Relaxed structures: Fm-3m Pt(100) on P4/mbm KAlF4(001)

13 cells of Pt(100) on 4 of KAlF4(001), with [05-1] along [100]; the film is strained by −0.7% and −0.7% in the plane and +1.2% along its normal. The learned potential PET-MAD placed the film on the substrate, for up to three pairs of terminations. DFT then relaxed up to 6 Å on each side of the interface, with the rest of the substrate held and the rest of the film rigid, and the same atoms of each slab alone.

The interface (Al24F96K24Pt78), relaxed in r2SCAN+rVV10:
222
Lattice="9.9631 0 0 0 9.9631 0 0 0 43.2" pbc="T T F"
K 4.971 2.484 6.572
K 9.953 2.484 6.572
K 4.971 7.466 6.572
K 9.953 7.466 6.572
F 2.482 2.501 7.226
F 7.463 2.501 7.226
F 4.96 4.974 7.226
F 9.942 4.974 7.226
F 2.482 7.482 7.226
F 7.463 7.482 7.226
F 4.96 9.956 7.226
F 9.942 9.956 7.226
Al 4.971 0 8.998
Al 9.953 0 8.998
F 1.517 0.964 8.996
F 6.499 0.964 8.996
F 4.023 1.542 8.996
F 9.004 1.542 8.996
Al 2.48 2.493 8.998
Al 7.462 2.493 8.998
F 0.935 3.437 8.999
F 5.917 3.437 8.999
F 3.441 4.021 9.018
F 8.423 4.021 9.018
Al 4.971 4.981 8.998
Al 9.953 4.981 8.998
F 1.517 5.946 8.996
F 6.499 5.946 8.996
F 4.023 6.524 8.996
F 9.004 6.524 8.996
Al 2.48 7.474 8.998
Al 7.462 7.474 8.998
F 0.935 8.418 8.999
F 5.917 8.418 8.999
F 3.441 9.003 9.018
F 8.423 9.003 9.018
F 4.978 0.007 10.77
F 9.96 0.007 10.77
F 2.476 2.484 10.77
F 7.458 2.484 10.77
F 4.978 4.989 10.77
F 9.96 4.989 10.77
F 2.476 7.465 10.77
F 7.458 7.465 10.77
K 2.491 0 12.08
K 7.472 0 12.08
K 0 2.491 12.08
K 4.982 2.491 12.08
K 2.491 4.982 12.08
K 7.472 4.982 12.08
K 0 7.472 12.08
K 4.982 7.472 12.08
F 0 0 13.374
F 4.982 0 13.374
F 2.491 2.491 13.374
F 7.472 2.491 13.374
F 0 4.982 13.374
F 4.982 4.982 13.374
F 2.491 7.472 13.374
F 7.472 7.472 13.374
Al 0 0 15.142
Al 4.982 0 15.142
F 1.546 0.945 15.142
F 6.527 0.945 15.142
F 4.037 1.546 15.142
F 9.018 1.546 15.142
Al 2.491 2.491 15.142
Al 7.472 2.491 15.142
F 0.945 3.436 15.142
F 5.926 3.436 15.142
F 3.436 4.037 15.142
F 8.417 4.037 15.142
Al 0 4.982 15.142
Al 4.982 4.982 15.142
F 1.546 5.926 15.142
F 6.527 5.926 15.142
F 4.037 6.527 15.142
F 9.018 6.527 15.142
Al 2.491 7.472 15.142
Al 7.472 7.472 15.142
F 0.945 8.417 15.142
F 5.926 8.417 15.142
F 3.436 9.018 15.142
F 8.417 9.018 15.142
F 0 0 16.91
F 4.982 0 16.91
F 2.491 2.491 16.91
F 7.472 2.491 16.91
F 0 4.982 16.91
F 4.982 4.982 16.91
F 2.491 7.472 16.91
F 7.472 7.472 16.91
K 2.491 0 18.204
K 7.472 0 18.204
K 0 2.491 18.204
K 4.982 2.491 18.204
K 2.491 4.982 18.204
K 7.472 4.982 18.204
K 0 7.472 18.204
K 4.982 7.472 18.204
F 4.921 0.067 19.525
F 9.905 0.067 19.521
F 2.562 2.425 19.523
F 7.54 2.426 19.521
F 4.92 5.047 19.521
F 9.904 5.045 19.516
F 2.562 7.415 19.52
F 7.538 7.415 19.518
F 0.945 3.433 21.145
F 0.943 8.414 21.148
F 5.928 3.433 21.15
F 5.926 8.414 21.154
F 1.53 0.929 21.284
F 6.512 0.928 21.284
Al 2.475 2.476 21.291
Al 7.457 2.474 21.29
F 3.424 4.018 21.282
F 8.406 4.016 21.279
Al 4.97 4.963 21.288
Al 9.953 4.963 21.284
F 1.53 5.914 21.276
F 6.512 5.912 21.277
Al 2.475 7.461 21.288
Al 7.457 7.458 21.286
F 3.422 9.002 21.284
F 8.406 8.999 21.28
Al 4.969 9.945 21.293
Al 9.952 9.945 21.289
F 3.998 1.505 21.405
F 8.981 1.504 21.398
F 3.996 6.486 21.399
F 8.981 6.486 21.389
F 2.382 2.532 23.059
F 7.373 2.523 23.058
F 0.043 4.881 23.052
F 5.025 4.879 23.055
F 2.385 7.514 23.056
F 7.38 7.506 23.055
F 0.039 9.857 23.06
F 5.021 9.858 23.061
K 2.526 5.024 23.638
K 7.516 5.008 23.636
K 2.519 0.038 23.657
K 7.51 0.021 23.653
Pt 1.53 2.164 26.734
Pt 5.362 2.932 26.747
Pt 9.193 3.7 26.746
Pt 0.758 5.992 26.746
Pt 4.59 6.759 26.749
Pt 8.421 7.528 26.734
Pt 2.296 8.288 26.746
Pt 9.958 9.828 26.722
Pt 3.834 0.634 26.765
Pt 7.657 1.406 26.764
Pt 3.067 4.458 26.798
Pt 6.885 5.231 26.802
Pt 6.122 9.058 26.757
Pt 1.905 0.245 28.673
Pt 5.747 1.014 28.69
Pt 9.582 1.776 28.676
Pt 3.443 2.538 28.693
Pt 7.281 3.311 28.696
Pt 1.138 4.075 28.688
Pt 4.975 4.845 28.704
Pt 8.814 5.618 28.688
Pt 2.671 6.383 28.69
Pt 6.509 7.155 28.692
Pt 0.374 7.916 28.672
Pt 4.205 8.676 28.686
Pt 8.048 9.444 28.675
Pt 3.825 0.627 30.655
Pt 7.665 1.395 30.654
Pt 1.526 2.159 30.655
Pt 5.361 2.927 30.661
Pt 9.194 3.695 30.656
Pt 3.056 4.46 30.657
Pt 6.895 5.232 30.657
Pt 0.759 5.998 30.655
Pt 4.59 6.765 30.659
Pt 8.427 7.533 30.654
Pt 2.289 8.296 30.653
Pt 6.127 9.063 30.655
Pt 9.959 9.827 30.651
Pt 1.911 0.247 32.633
Pt 5.743 1.014 32.633
Pt 9.575 1.78 32.633
Pt 3.444 2.546 32.633
Pt 7.276 3.313 32.633
Pt 1.144 4.079 32.633
Pt 4.976 4.846 32.633
Pt 8.808 5.612 32.633
Pt 2.677 6.378 32.633
Pt 6.509 7.145 32.633
Pt 0.378 7.911 32.633
Pt 4.21 8.678 32.633
Pt 8.042 9.444 32.633
Pt 3.827 0.63 34.615
Pt 7.659 1.397 34.615
Pt 1.528 2.163 34.615
Pt 5.36 2.929 34.615
Pt 9.192 3.696 34.615
Pt 3.061 4.462 34.615
Pt 6.893 5.229 34.615
Pt 0.761 5.995 34.615
Pt 4.593 6.761 34.615
Pt 8.425 7.528 34.615
Pt 2.294 8.294 34.615
Pt 6.126 9.06 34.615
Pt 9.958 9.827 34.615
Pt 1.911 0.248 36.548
Pt 5.743 1.014 36.548
Pt 9.575 1.781 36.548
Pt 3.444 2.547 36.548
Pt 7.276 3.314 36.548
Pt 1.145 4.08 36.548
Pt 4.976 4.846 36.548
Pt 8.809 5.613 36.548
Pt 2.677 6.379 36.548
Pt 6.509 7.146 36.548
Pt 0.378 7.912 36.548
Pt 4.21 8.678 36.548
Pt 8.042 9.445 36.548

The strained slab of Fm-3m Pt(100) alone (Pt78), relaxed in r2SCAN+rVV10:
78
Lattice="9.9631 0 0 0 9.9631 0 0 0 23.04" pbc="T T F"
Pt 3.828 0.631 6.63
Pt 7.659 1.398 6.63
Pt 1.529 2.164 6.63
Pt 5.36 2.931 6.63
Pt 9.192 3.697 6.63
Pt 3.061 4.463 6.63
Pt 6.893 5.23 6.63
Pt 0.762 5.996 6.63
Pt 4.594 6.762 6.63
Pt 8.426 7.529 6.63
Pt 2.295 8.295 6.63
Pt 6.127 9.062 6.63
Pt 9.959 9.828 6.63
Pt 1.911 0.247 8.559
Pt 5.743 1.014 8.56
Pt 9.575 1.78 8.559
Pt 3.444 2.546 8.56
Pt 7.276 3.313 8.56
Pt 1.145 4.079 8.56
Pt 4.977 4.846 8.56
Pt 8.809 5.612 8.56
Pt 2.678 6.378 8.56
Pt 6.51 7.145 8.56
Pt 0.378 7.911 8.559
Pt 4.21 8.678 8.56
Pt 8.042 9.444 8.559
Pt 3.826 0.629 10.529
Pt 7.659 1.396 10.529
Pt 1.527 2.162 10.529
Pt 5.359 2.928 10.529
Pt 9.191 3.695 10.529
Pt 3.06 4.461 10.529
Pt 6.892 5.228 10.529
Pt 0.761 5.994 10.529
Pt 4.593 6.761 10.529
Pt 8.425 7.527 10.529
Pt 2.293 8.293 10.529
Pt 6.126 9.06 10.529
Pt 9.958 9.826 10.529
Pt 1.91 0.245 12.508
Pt 5.742 1.012 12.508
Pt 9.574 1.778 12.508
Pt 3.443 2.545 12.508
Pt 7.275 3.311 12.508
Pt 1.144 4.077 12.508
Pt 4.976 4.844 12.508
Pt 8.808 5.61 12.508
Pt 2.677 6.377 12.508
Pt 6.509 7.143 12.508
Pt 0.378 7.909 12.508
Pt 4.21 8.676 12.508
Pt 8.041 9.442 12.508
Pt 3.826 0.628 14.49
Pt 7.658 1.395 14.49
Pt 1.527 2.161 14.49
Pt 5.359 2.928 14.49
Pt 9.191 3.694 14.49
Pt 3.06 4.46 14.49
Pt 6.892 5.227 14.49
Pt 0.761 5.993 14.49
Pt 4.593 6.76 14.49
Pt 8.425 7.526 14.49
Pt 2.294 8.292 14.49
Pt 6.126 9.059 14.49
Pt 9.958 9.825 14.49
Pt 1.911 0.246 16.423
Pt 5.742 1.013 16.423
Pt 9.574 1.779 16.423
Pt 3.443 2.545 16.423
Pt 7.275 3.312 16.423
Pt 1.144 4.078 16.423
Pt 4.976 4.845 16.423
Pt 8.808 5.611 16.423
Pt 2.677 6.377 16.423
Pt 6.509 7.144 16.423
Pt 0.378 7.91 16.423
Pt 4.21 8.677 16.423
Pt 8.042 9.443 16.423
